Relaxed surfaces of Lu4Zr3O12 (P-1)

Miller indices refer to the conventional cell with roughly a = 6.4 Å, b = 6.3 Å, c = 12.6 Å, alpha = 99.4°, beta = 99.3°, gamma = 99.7°. A slab's termination, or an adsorbate's site, needn't be the most stable one. Unless it was free, the lattice is the bulk crystal's, which may come from another functional.

A (112) slab (32 Lu, 96 O and 24 Zr atoms), relaxed in r2SCAN:
152
Lattice="9.6427 0 0 0.0956 16.6729 0 0 0 26.5418" pbc="T T F"
O 8.562 0.013 7.844
O 0.633 7.395 7.85
O 3.18 5.077 7.908
O 3.749 8.533 7.95
O 7.816 13.397 7.886
O 5.425 15.894 7.885
O 4.514 12.199 8.135
O 9.204 3.867 8.183
O 1.494 10.959 8.244
O 1.777 14.298 8.197
O 5.983 2.674 8.294
O 6.493 5.827 8.254
Lu 8.099 2.052 8.647
Zr 2.468 6.936 8.644
Zr 3.452 10.471 8.613
Lu 0.257 12.831 8.609
Lu 3.924 14.362 8.617
Zr 7.321 15.327 8.57
Zr 4.997 4.522 8.739
Lu 8.778 5.914 8.669
Lu 1.603 3.581 9.013
Lu 5.795 7.872 8.983
Lu 0.09 9.29 8.952
Zr 6.532 12.02 9.015
Lu 0.948 16.197 8.976
Zr 4.797 0.997 9.084
O 5.549 10.06 9.227
O 8.446 11.175 9.22
O 3.642 2.834 9.346
O 3.231 16.404 9.295
O 0.521 1.641 9.432
O 8.024 7.943 9.352
O 6.094 13.903 9.744
O 6.609 0.346 9.819
O 1.261 5.568 9.794
O 4.26 6.584 9.794
O 9.012 14.986 9.898
O 1.878 8.544 9.968
O 3.285 10.89 10.606
O 0.662 12.79 10.729
O 3.632 13.952 10.738
O 8.006 2.451 10.821
O 5.448 4.431 10.765
O 8.361 5.695 10.856
O 6.551 11.624 11.104
O 4.421 1.103 11.169
O 6.147 8.122 11.214
O 9.281 9.412 11.179
O 1.237 16.486 11.233
O 1.642 3.153 11.261
Zr 8.154 7.674 11.498
Zr 0.182 1.705 11.558
Lu 5.094 10.066 11.556
Lu 8.745 11.501 11.551
Lu 3.309 15.952 11.598
Lu 3.866 3.138 11.665
Zr 2.488 12.524 11.718
Zr 7.255 4.146 11.87
Lu 4.716 6.539 11.933
Lu 5.792 13.553 11.921
Zr 9.532 14.904 11.945
Lu 6.446 0.724 11.994
Lu 0.969 5.162 11.954
Zr 1.663 8.987 11.983
O 8.493 0.122 12.306
O 0.519 7.26 12.305
O 3.633 8.501 12.278
O 8.039 13.535 12.277
O 3.153 5.136 12.39
O 5.354 15.575 12.424
O 1.392 10.972 12.66
O 1.745 14.195 12.74
O 6.069 2.753 12.832
O 9.024 3.854 12.843
O 4.184 12.287 12.897
O 6.566 5.747 12.989
O 0.695 1.605 13.645
O 7.956 8.145 13.553
O 5.498 10.038 13.698
O 8.452 11.139 13.709
O 3.229 16.369 13.802
O 3.487 2.919 13.882
O 9.263 14.989 14.118
O 4.359 6.632 14.236
O 1.726 8.755 14.152
O 6.029 13.769 14.235
O 6.482 0.357 14.265
O 1.245 5.39 14.264
Lu 8.076 13.167 14.548
Lu 8.729 0.338 14.621
Zr 3.216 4.904 14.559
Lu 0.163 7.353 14.609
Lu 3.91 8.729 14.588
Zr 5.085 15.66 14.597
Zr 7.267 9.745 14.672
Zr 2.391 1.367 14.824
Lu 1.012 10.754 14.877
Lu 1.665 14.613 14.944
Lu 5.777 2.391 14.991
Lu 9.427 3.826 14.986
Zr 6.367 6.218 15.044
Zr 4.697 12.187 14.984
O 8.375 5.77 15.328
O 3.237 10.739 15.281
O 3.737 14.079 15.309
O 7.971 2.268 15.438
O 5.241 4.48 15.363
O 0.458 12.789 15.373
O 6.16 8.196 15.686
O 6.516 11.44 15.721
O 4.217 1.101 15.813
O 9.073 9.461 15.777
O 1.342 16.612 15.804
O 1.594 3.001 15.936
O 3.001 5.347 16.574
O 5.605 15.578 16.643
O 0.619 7.308 16.748
O 3.618 8.323 16.748
O 7.913 13.545 16.722
O 8.524 16.662 16.798
O 4.358 12.251 17.11
O 6.498 5.949 17.19
O 1.236 11.058 17.196
O 1.744 14.16 17.247
O 6.076 2.717 17.321
O 8.972 3.832 17.315
Zr 7.99 1.872 17.527
Lu 3.276 10.311 17.529
Zr 0.082 12.894 17.458
Lu 4.789 4.602 17.59
Lu 8.726 6.02 17.558
Lu 4.026 14.368 17.566
Zr 9.525 9.369 17.803
Lu 4.622 1.06 17.933
Zr 1.427 3.421 17.928
Zr 2.411 6.956 17.898
Lu 5.744 7.977 17.873
Lu 6.422 11.84 17.894
Lu 1.05 16.203 17.925
Zr 7.296 15.238 17.972
O 8.539 11.218 18.248
O 3.385 2.933 18.298
O 8.028 8.065 18.288
O 3.198 16.267 18.345
O 0.365 1.693 18.406
O 5.318 10.025 18.359
O 1.13 5.359 18.592
O 1.699 8.815 18.634
O 6.706 0.495 18.655
O 4.246 6.497 18.692
O 5.959 13.878 18.697
O 9.192 14.67 18.656

A (10-4) slab (32 Lu, 96 O and 24 Zr atoms), relaxed in r2SCAN:
152
Lattice="6.3501 0 0 -0.179 25.5307 0 0 0 26.0287" pbc="T T F"
O 4.18 5.331 7.569
O 0.78 18.352 7.613
O 3.919 16.428 7.717
O 4.195 1.852 7.774
O 0.957 3.949 7.851
O 0.9 6.97 7.904
O 1.109 14.471 7.856
O 0.778 0.109 7.994
O 1.076 11.267 8.014
O 4.202 19.924 7.951
O 4.175 24.021 8.033
O 3.786 12.937 8.082
Lu -0.115 16.388 8.273
Zr 3.177 3.593 8.376
Lu 2.945 0.162 8.473
Lu 6.029 12.88 8.461
Lu 2.816 18.304 8.547
Lu 6.328 2.129 8.585
Zr 6.014 5.516 8.557
Lu 2.955 6.952 8.627
Lu 0.234 9.027 8.6
O 2.468 9.084 8.56
Zr 2.971 11.045 8.623
Zr 3.009 14.88 8.604
Zr 6.083 19.732 8.735
Lu 3.367 21.86 8.672
Zr 6.071 23.912 8.707
O 5.017 10.613 9.014
O 5.599 21.917 8.979
O 4.986 7.426 9.145
O 1.723 20.323 9.131
O 1.786 23.475 9.254
O 2.136 2.121 9.42
O 1.809 16.508 9.437
O 5.03 3.726 9.471
O 5.214 14.859 9.475
O 5.477 17.942 9.591
O 2.63 5.073 9.725
O -0.011 12.737 10.544
O 2.749 11.094 10.631
O 5.826 24.169 10.649
O 3.16 25.491 10.573
O 0.083 5.764 10.731
O 2.981 14.4 10.702
O 6.187 1.552 10.771
O 0.252 8.999 10.758
O 3.262 21.838 10.812
O 3.117 18.567 10.878
O 2.691 7.498 11.025
O 5.917 20.145 10.965
Lu 5.309 10.919 11.195
Lu 4.98 7.345 11.346
Zr 2.139 23.695 11.303
Lu 1.77 20.213 11.363
Lu 1.961 1.668 11.539
Zr 5.094 14.394 11.456
Lu 2.179 16.39 11.548
Lu 5.442 3.645 11.605
Zr 2.017 5.516 11.575
Zr 5.053 18.284 11.552
Lu 5.249 22.187 11.56
Zr 2.041 9.412 11.7
Lu 1.855 12.868 11.745
Zr 5.047 0.199 11.786
O 4.415 16.366 11.976
O 1.26 3.682 12.077
O 4.072 5.317 12.127
O 0.653 14.78 12.148
O 3.988 1.997 12.215
O 0.741 18 12.226
O 4.159 9.412 12.311
O 4.345 12.599 12.335
O 1.001 22.27 12.293
O 1.241 25.215 12.444
O 0.788 10.965 12.505
O 3.878 23.848 12.478
O 5.379 7.395 13.523
O 4.747 18.675 13.584
O 2.111 20.043 13.551
O 1.823 5.761 13.694
O 2.008 8.948 13.718
O 4.988 21.62 13.736
O 5.427 0.36 13.803
O 2.18 16.363 13.813
O 5.514 3.58 13.881
O 2.095 13.043 13.901
O 4.907 14.678 13.952
O 1.753 1.994 14.053
Zr 1.12 18.161 14.243
Lu 4.312 5.492 14.284
Zr 4.126 8.948 14.329
Lu 0.725 14.715 14.423
Zr 1.115 0.076 14.476
Lu 3.988 1.97 14.481
Zr 4.151 12.844 14.454
Lu 4.206 16.692 14.49
Lu 0.739 21.703 14.468
Zr 1.073 3.966 14.572
Lu 1.187 11.016 14.683
Zr 3.85 20.195 14.726
Lu 4.218 23.678 14.666
Lu 0.858 7.441 14.834
O 3.477 10.862 15.004
O 0.071 23.746 15.064
O 2.727 22.053 15.217
O 2.872 25.324 15.151
O 3.187 3.96 15.327
O 5.915 9.361 15.271
O 6.084 12.596 15.298
O -0.02 16.808 15.258
O 3.418 7.266 15.398
O 0.162 19.721 15.38
O 6.179 5.623 15.485
O 2.829 18.4 15.455
O 3.537 13.287 16.304
O 0.69 0.418 16.438
O 4.359 1.852 16.592
O 0.954 3.501 16.553
O 1.138 14.634 16.558
O 4.031 16.24 16.609
O 4.203 20.416 16.775
O 1.181 10.934 16.883
O 4.266 23.567 16.898
O 1.151 7.747 17.015
O 0.389 21.973 17.049
Zr -0.083 19.979 17.322
Zr -0.095 24.158 17.294
Zr 3.158 3.48 17.424
Zr 3.197 7.315 17.406
Lu 5.933 9.333 17.429
Lu 3.212 11.408 17.402
Lu 6.19 16.231 17.443
Lu 2.621 22.031 17.357
Lu 3.351 0.056 17.482
O 3.7 9.276 17.469
Zr 0.154 12.845 17.472
Lu 0.138 5.48 17.568
Lu 3.223 18.198 17.556
Zr 2.991 14.767 17.652
Lu 6.282 1.972 17.756
O 2.382 5.423 17.947
O 5.091 7.093 18.015
O 5.389 18.251 18.035
O 1.813 19.87 17.995
O 5.267 11.39 18.125
O 1.786 23.967 18.078
O 5.059 3.889 18.173
O 5.21 14.411 18.178
O 2.249 1.932 18.312
O 1.972 16.508 18.255
O 5.388 0.008 18.416
O 1.987 13.029 18.459

A (01-1) slab (16 Lu, 48 O and 12 Zr atoms), relaxed in r2SCAN:
76
Lattice="6.292 0 0 -3.0823 12.8089 0 0 0 26.2843" pbc="T T F"
O -1.498 10.069 7.721
O 1.79 8.198 7.782
O 4.547 6.215 7.95
O 1.695 11.897 8.004
O 4.626 2.856 8.142
O 1.906 4.678 8.208
Lu -0.523 8.222 8.36
Lu -0.337 4.644 8.538
Zr 2.677 6.674 8.712
Lu 2.843 10.083 8.67
Zr 2.706 2.866 8.837
Lu -0.342 11.562 8.8
Zr 5.426 0.803 8.894
O 0.726 2.268 9.095
O 3.367 0.909 9.291
O -2.36 12.126 9.406
O 0.496 6.599 9.509
O 3.848 8.282 9.579
O 0.409 9.725 9.636
O -0.635 4.493 10.609
O 2.803 3.097 10.786
O 2.719 6.167 10.805
O 5.55 0.744 10.938
O 2.576 10.464 11.093
O -0.239 11.916 11.206
Lu 0.449 2.722 11.403
Zr 0.621 6.177 11.482
Zr -2.319 11.96 11.545
Zr 0.617 10.012 11.647
Lu 3.565 1.179 11.717
Lu 3.497 8.159 11.698
Lu 3.846 4.686 11.921
O 1.279 8.097 11.998
O -1.407 9.809 12.201
O -1.241 6.582 12.299
O 1.479 1.109 12.388
O 1.279 4.472 12.532
O 4.904 2.833 12.687
O -2.733 11.856 13.598
O 0.892 10.217 13.753
O 3.775 0.771 13.896
O 3.412 8.107 13.985
O 3.578 4.88 14.084
O 0.893 6.591 14.286
Lu -1.675 10.003 14.364
Lu 1.688 0.701 14.567
Zr 1.554 4.676 14.637
Lu -1.326 6.529 14.586
Zr 4.49 2.729 14.74
Zr 1.55 8.511 14.803
Lu 1.723 11.966 14.881
O 2.41 2.773 15.078
O -0.405 4.224 15.191
O 5.996 1.136 15.346
O -0.548 8.522 15.479
O -0.632 11.592 15.498
O 2.806 10.196 15.675
O 1.762 4.963 16.648
O 4.615 6.407 16.705
O 1.675 8.089 16.775
O 4.531 2.562 16.878
O 1.886 0.971 16.993
O 1.445 12.421 17.189
Zr -0.172 1.077 17.391
Zr -0.535 11.822 17.448
Lu 2.513 3.126 17.485
Lu -0.672 4.605 17.614
Zr -0.506 8.014 17.572
Lu 2.508 10.044 17.746
Lu 2.694 6.467 17.924
O 0.265 10.01 18.076
O -2.455 11.832 18.142
O 0.476 2.792 18.28
O 3.916 8.473 18.334
O 0.381 6.49 18.502
O 3.669 4.619 18.563

A (2-10) slab (32 Lu, 96 O and 24 Zr atoms), relaxed in r2SCAN:
152
Lattice="12.623 0 0 3.0859 12.8538 0 0 0 26.2452" pbc="T T F"
O 13.084 2.604 7.737
O 6.808 2.692 7.683
O 10.023 0.992 7.802
O 3.578 11.917 7.821
O 3.439 1.161 7.872
O 9.953 11.746 7.937
O 9.86 4.473 8.027
O 3.561 4.243 8.051
O 3.792 8.571 8.082
O 6.659 10.084 8.116
O 10.071 8.801 8.187
O 12.858 10.134 8.17
Zr 12.048 0.803 8.42
Lu 5.761 0.879 8.359
Lu 8.718 2.701 8.635
Lu 15.025 10.219 8.576
Zr 8.705 10.318 8.61
Zr 2.32 2.714 8.659
Zr 5.648 8.306 8.74
Lu 12.077 12.149 8.714
Lu 5.666 12.182 8.651
Lu 5.606 4.163 8.776
Lu 11.884 4.219 8.834
Lu 2.861 6.246 8.784
Zr 11.931 8.418 8.827
Zr 9.127 6.159 8.95
O 5.049 6.357 9.066
O 11.211 6.449 9.119
O 7.693 7.673 9.125
O 1.272 4.737 9.251
O 13.973 7.872 9.321
O 7.634 4.748 9.4
O 7.816 12.122 9.455
O 1.303 0.948 9.576
O 14.227 12.17 9.564
O 7.742 0.952 9.671
O 11.346 2.315 9.746
O 5.107 2.321 9.756
O 8.96 9.994 10.595
O 5.474 8.567 10.697
O 2.76 9.929 10.67
O 11.782 8.582 10.769
O 5.538 11.574 10.805
O 2.688 3.007 10.85
O 2.793 6.268 10.919
O 11.901 11.695 10.898
O 8.991 3.135 11.049
O 9.107 6.152 10.974
O 11.729 4.624 11.137
O 5.513 4.57 11.178
Lu 7.88 8.18 11.365
Zr 14.304 8.166 11.387
Lu 1.318 4.641 11.48
Zr 7.583 4.596 11.546
Zr 4.603 2.673 11.636
Lu 7.663 11.687 11.577
Zr 8.037 0.735 11.677
Lu 1.703 0.781 11.678
Zr 10.925 2.753 11.68
Lu 4.773 6.621 11.655
Lu 11.1 6.668 11.717
Lu 14.013 11.667 11.666
Zr 4.528 10.165 11.897
Lu 10.777 10.174 11.894
O 10.082 0.87 12.116
O 3.864 0.829 12.166
O 6.692 2.356 12.196
O 12.975 2.444 12.286
O 3.432 11.96 12.308
O 9.691 12.139 12.298
O 6.859 6.563 12.369
O 13.213 6.717 12.402
O 13.409 9.69 12.55
O 6.893 9.798 12.493
O 3.461 8.313 12.565
O 9.713 8.315 12.67
O 8.018 4.477 13.575
O 4.322 3.102 13.695
O 1.647 4.48 13.68
O 10.838 2.994 13.752
O 4.519 6.075 13.843
O 8.041 0.653 13.947
O 1.676 0.832 13.937
O 10.872 6.229 13.876
O 4.756 10.348 13.959
O 11.039 10.436 14.049
O 7.649 11.922 14.129
O 13.867 11.963 14.079
Zr 13.204 2.627 14.349
Lu 6.954 2.618 14.351
Lu 6.631 6.124 14.528
Lu 3.718 1.126 14.579
Lu 12.958 6.172 14.59
Zr 6.806 10.039 14.565
Zr 13.128 10.119 14.609
Lu 3.406 12.011 14.567
Zr 9.695 12.057 14.568
Lu 10.068 1.105 14.668
Zr 10.148 8.196 14.7
Lu 3.79 8.151 14.766
Zr 3.427 4.626 14.858
Lu 9.852 4.612 14.88
O 6.003 8.168 15.108
O 12.218 8.222 15.067
O 8.74 9.657 15.197
O 5.831 1.097 15.348
O 2.316 6.524 15.326
O 8.624 6.64 15.272
O 12.193 1.218 15.44
O 2.421 9.785 15.395
O 5.95 4.21 15.476
O 12.257 4.225 15.548
O 8.771 2.798 15.65
O 2.348 2.863 15.575
O 6.385 10.477 16.5
O 12.625 10.471 16.489
O 9.989 11.841 16.574
O 3.504 0.622 16.681
O 3.805 11.844 16.669
O 9.915 0.67 16.79
O 10.097 8.044 16.845
O 3.758 4.92 16.924
O 3.836 8.055 16.994
O 10.039 5.119 17.12
O 6.52 6.343 17.126
O 12.682 6.435 17.179
Zr 8.604 6.633 17.295
Zr 5.8 4.374 17.418
Lu 5.847 8.573 17.411
Lu 5.654 0.643 17.531
Zr 12.083 4.486 17.505
Lu 2.247 6.546 17.461
Lu 12.126 8.629 17.469
Lu 12.065 0.61 17.594
Zr 9.027 2.474 17.635
Zr 2.788 10.078 17.587
Lu 9.014 10.091 17.61
Lu 2.707 2.573 17.669
Zr 5.683 11.989 17.825
Lu 11.971 11.913 17.886
O 4.873 2.658 18.075
O 11.072 2.708 18.129
O 7.66 3.991 18.058
O 1.316 4.221 18.164
O 7.871 8.319 18.218
O 14.171 8.549 18.194
O 7.779 1.046 18.308
O 1.53 0.875 18.425
O 14.292 11.631 18.373
O 7.708 11.8 18.443
O 4.647 10.188 18.508
O 10.923 10.1 18.562

A (01-1) slab (16 Lu, 48 O and 12 Zr atoms), relaxed in r2SCAN:
76
Lattice="6.292 0 0 -3.0823 12.8089 0 0 0 26.1325" pbc="T T F"
O -0.36 4.664 7.595
O 5.772 0.703 7.846
O 2.779 2.884 7.767
O 2.596 6.198 7.979
O -0.345 11.958 8.04
O 2.515 10.548 8.14
Lu 0.616 2.71 8.301
Lu 3.681 1.164 8.624
Lu 3.91 4.579 8.576
O 1.102 8.222 8.555
Zr -2.393 12.081 8.589
Zr 0.67 6.049 8.653
Lu 3.372 8.153 8.675
Zr 0.597 10.165 8.671
O -1.419 9.753 9.126
O -1.266 6.659 9.186
O 1.534 1.108 9.447
O 4.973 2.815 9.592
O 1.213 4.319 9.651
O -2.736 11.852 10.578
O 0.862 10.213 10.671
O 3.794 0.763 10.819
O 3.348 8.106 10.832
O 3.606 4.876 10.897
O 0.935 6.604 11.044
Lu -1.668 10.056 11.29
Lu -1.318 6.479 11.373
Lu 1.671 0.732 11.564
Zr 4.561 2.657 11.591
Zr 1.688 4.63 11.596
Zr 1.567 8.542 11.753
Lu 1.708 12.007 11.869
O 2.484 2.76 12.062
O -0.371 4.259 12.089
O 5.95 1.157 12.284
O -0.518 8.521 12.373
O -0.641 11.629 12.462
O 2.781 10.108 12.573
O 4.643 6.46 13.56
O 1.773 4.939 13.67
O 4.557 2.602 13.849
O 1.65 8.047 13.76
O 1.504 12.309 14.044
O 1.73 0.999 14.07
Lu -0.576 4.561 14.263
Zr -0.435 8.026 14.38
Zr 5.946 1.102 14.542
Zr -0.555 11.938 14.537
Lu 2.544 3.028 14.568
Lu 2.801 6.512 14.842
Lu 2.451 10.089 14.759
O 0.198 9.964 15.088
O -2.474 11.692 15.235
O 0.421 2.996 15.313
O 4.076 8.462 15.3
O 0.271 6.355 15.461
O 3.869 4.716 15.554
O 5.534 0.944 16.54
O -0.08 12.249 16.481
O 2.68 2.651 16.686
O 2.399 9.909 16.946
O 2.551 6.816 17.006
Lu 0.534 2.595 17.509
Zr 3.525 4.487 17.544
Zr 0.535 6.403 17.461
Lu 4.053 8.415 17.457
Zr 0.463 10.519 17.479
O 0.031 8.346 17.577
Lu -2.778 11.99 17.556
Lu 3.599 1.05 17.831
O -1.383 6.02 17.993
O 1.478 4.61 18.092
O -1.464 10.37 18.154
O 4.735 3.056 18.286
O 1.436 0.875 18.366
O 1.493 11.904 18.538

A (113) slab (40 Lu, 120 O and 30 Zr atoms), relaxed in r2SCAN:
190
Lattice="9.6427 0 0 -4.6878 19.6834 0 0 0 29.4385" pbc="T T F"
O 0.103 16.208 7.831
O 3.033 17.425 7.766
O 5.312 0.008 8.228
O -2.989 17.995 8.249
O 8.601 0.805 8.323
Lu 4.939 16.785 8.649
Zr 1.815 15.964 8.69
Lu -0.864 17.943 8.659
Zr 2.513 19.118 8.811
O 3.694 15.05 8.889
O 3.174 5.615 9.125
O 5.979 3.252 9.164
O -0.395 4.442 9.198
Lu 0.924 0.099 9.363
Lu 8.11 2.634 9.426
O 0.638 7.913 9.419
O 6.506 6.301 9.605
O 3.138 0.162 9.724
Zr 4.773 1.469 9.722
O 3.782 8.976 9.668
Zr 4.996 4.958 9.896
O 1.473 17.537 9.907
Lu 1.616 4.008 10.02
Lu -0.86 6.349 10.018
O 4.298 18.383 10.016
O 0.546 2.064 10.144
Zr 2.476 7.33 10.122
O 6.619 0.793 10.34
O 3.642 3.207 10.254
O 1.49 11.376 10.344
O -1.846 13.778 10.399
O 4.502 12.478 10.513
O 1.549 14.772 10.495
Lu 5.802 8.177 10.635
O 5.525 16.094 10.619
Zr 3.406 10.713 10.705
O -1.143 17.093 10.676
Lu 0.088 9.616 10.779
O -1.619 8.243 10.986
Lu 0.208 13.11 10.971
Lu 3.928 14.563 11.002
O 1.272 5.844 11.094
O 4.251 6.791 11.236
O 5.529 10.263 11.257
O -1.211 11.402 11.335
Zr 6.502 12.22 11.323
Zr -2.294 15.513 11.444
O 8.055 2.641 11.618
O 1.934 8.8 11.635
O -3.547 19.603 11.615
O 4.4 1.165 11.79
Lu 1.034 16.541 11.832
O 5.448 4.538 11.889
Lu -1.493 18.93 11.897
Zr 4.784 17.855 12.069
Zr 0.189 1.736 12.243
O 1.653 3.213 12.185
O -1.285 5.788 12.151
O 3.26 16.447 12.161
O 6.098 14.001 12.315
Lu 6.42 0.637 12.531
Lu 3.866 3.108 12.581
O -0.589 15.175 12.596
O 8.484 0.042 12.714
O 3.248 10.856 12.748
O 0.547 18.452 12.671
O -3.003 17.125 12.759
Zr 7.261 4.087 12.919
O 6.157 8.07 12.873
O -0.327 9.413 12.988
O 0.674 12.819 13.034
Zr -1.463 7.652 13.065
Lu 0.981 5.095 13.16
O 3.597 13.905 13.221
O 6.564 11.561 13.317
Lu 4.717 6.405 13.351
Lu 5.102 9.94 13.511
O 6.103 2.53 13.647
O 3.153 4.955 13.61
Zr 1.693 8.898 13.728
Lu -0.861 11.406 13.728
O -0.605 3.673 13.833
O 0.55 7.131 13.781
O 3.638 8.287 13.965
Zr 2.495 12.406 14.019
O 1.27 16.417 14.182
O 4.475 17.656 14.226
O -1.546 19.07 14.156
O 0.695 1.297 14.277
O 6.546 5.461 14.295
Lu 5.799 13.36 14.421
Lu 3.323 15.76 14.412
Zr -0.09 14.755 14.628
O 3.544 2.539 14.728
O 1.334 10.735 14.711
O -1.578 13.333 14.713
O 1.769 19.625 14.726
Zr 0.281 18.202 14.81
Lu -3.132 17.197 15.027
Lu 4.035 19.598 15.018
O -1.667 7.812 15.144
O 4.184 11.977 15.161
O 5.358 15.301 15.212
O 1.737 13.888 15.282
O -1.078 16.54 15.256
Zr 2.383 0.868 15.42
O 1.241 4.986 15.473
O 5.483 9.601 15.606
Lu 5.74 1.868 15.711
Zr 3.186 4.375 15.71
O 4.329 6.143 15.657
O 1.726 8.319 15.828
O -1.224 10.744 15.791
Lu -0.223 3.334 15.927
O 7.957 1.713 16.122
Lu 0.162 6.869 16.088
O -3.406 19.052 16.218
Lu 3.898 8.179 16.278
O 4.205 0.454 16.404
Zr 6.342 5.622 16.373
O 5.206 3.861 16.451
Zr 7.26 9.187 16.519
O 8.364 5.204 16.566
O 1.631 2.418 16.69
O 6.037 13.232 16.724
O 3.194 15.832 16.68
O -0.356 14.506 16.767
O 0.78 17.782 16.842
Lu 1.012 10.166 16.857
Lu -1.541 12.637 16.908
O 3.736 18.957 17.123
Zr 4.69 11.538 17.195
O 6.164 7.486 17.287
O 3.226 10.061 17.253
O -3.069 16.51 17.277
Zr 5.049 15.102 17.369
O -0.569 8.736 17.549
Lu 1.684 14.027 17.542
O 0.479 12.109 17.649
Lu -0.843 16.416 17.606
O 2.945 4.474 17.804
O 6.467 10.633 17.821
O 3.738 13.354 17.823
Zr 2.485 17.444 17.995
Zr 8.019 1.054 18.116
O 6.09 1.872 18.103
O -0.65 3.011 18.182
O 0.628 6.482 18.203
O 3.607 7.43 18.344
Lu -3.737 18.395 18.437
Lu 4.671 0.164 18.467
O 6.498 5.031 18.453
Zr 1.473 2.561 18.734
Lu 4.791 3.658 18.66
Lu -0.923 5.097 18.804
O 1.334 15.864 18.763
O 4.309 16.863 18.819
O 0.377 0.796 18.925
O -1.358 18.185 18.943
O 2.038 19.18 19.039
O 3.389 1.898 19.094
O -1.74 12.48 19.099
O 1.237 10.067 19.184
Zr 2.402 5.944 19.317
O 4.333 11.21 19.295
Lu 5.739 6.924 19.421
Lu 3.263 9.266 19.419
O 5.536 14.575 19.422
Zr -0.117 8.316 19.542
O -1.281 15.42 19.531
Zr 0.106 11.805 19.717
O 1.74 13.112 19.714
O 1.097 4.298 19.77
O -1.628 6.973 19.834
O 4.241 5.361 20.019
Lu 6.412 10.64 20.012
Lu 3.955 13.175 20.076
O 5.274 8.832 20.24
O 1.704 7.659 20.313
O -1.1 10.022 20.275
O -3.502 17.907 20.549
Zr -2.322 13.84 20.627
Zr -1.624 16.993 20.748
Lu 1.055 15.015 20.779
Lu 4.895 16.172 20.789
O 5.921 12.469 21.115
O -0.433 13.266 21.211
O 3.18 14.962 21.189
O 0.089 16.75 21.608
O -2.841 15.533 21.673

A (10-1) slab (16 Lu, 48 O and 12 Zr atoms), relaxed in r2SCAN:
76
Lattice="6.3501 0 0 3.0837 12.7946 0 0 0 28.6574" pbc="T T F"
O 3.707 4.326 7.66
Lu 4.532 2.543 8.512
O 6.637 2.858 8.727
O 2.621 7.449 8.705
O 5.407 0.522 9.144
Zr 3.571 5.628 9.054
O 5.354 6.384 9.584
O 2.918 1.724 9.766
Zr 0.881 1.088 9.851
Zr 2.326 8.938 9.925
O 5.11 12.095 10.007
Lu 6.529 4.534 10.117
O 4.497 3.877 10.186
O 2.221 5.18 10.583
O 4.116 9.169 10.584
Lu 7.112 12.724 10.7
O 8.106 10.672 11.092
O 0.784 2.739 11.29
Lu 5.481 7.642 11.349
O 7.644 7.999 11.278
Lu 2.976 3.103 11.499
O 0.239 0.209 11.694
Lu 4.329 11.065 11.759
O 6.269 5.68 12.145
O 4.307 1.568 12.309
Lu 2.011 6.295 12.55
O 6.206 11.878 12.611
O 4.015 7.022 12.801
O 5.591 9.312 12.918
Zr 6.271 1.784 12.955
O 3.314 4.503 13.102
Zr 7.423 10.204 13.095
O 1.94 2.091 13.627
O 3.155 10.692 13.668
Zr 5.102 5.39 13.791
O 8.114 8.345 13.987
O 5.983 3.511 14.078
Lu 3.385 0.492 14.261
Lu 3.991 8.62 14.397
O 1.393 5.602 14.579
O 5.612 0.768 14.671
Zr 2.273 3.722 14.866
O 5.436 7.022 15.03
O 7.304 11.215 14.99
O 4.062 4.609 15.556
Zr 3.036 11.702 15.562
Zr 7.455 7.328 15.702
O 4.868 12.595 15.74
O 3.36 2.091 15.857
O 4.253 10.029 16.046
Lu 5.364 2.817 16.108
O 3.069 7.544 16.349
O 1.107 3.432 16.513
Lu 6.13 10.842 16.899
O 7.136 8.903 16.964
Lu 4.399 6.009 17.159
Lu 1.895 1.47 17.309
O 6.082 1.114 17.379
O 6.592 6.374 17.367
O 8.704 11.235 17.565
Lu 3.347 9.183 17.957
O 5.155 3.932 18.075
O 6.344 12.738 18.074
Lu 7.196 4.578 18.54
O 2.879 5.236 18.471
Zr 5.05 0.175 18.733
O 5.349 9.812 18.651
Zr 6.494 8.024 18.806
O 4.458 7.388 18.891
O 2.022 2.729 19.073
O 8.319 8.59 19.513
Zr 3.805 3.484 19.603
O 7.088 6.254 19.93
O 4.755 1.663 19.952
Lu 2.843 6.569 20.145
O 3.668 4.787 20.997
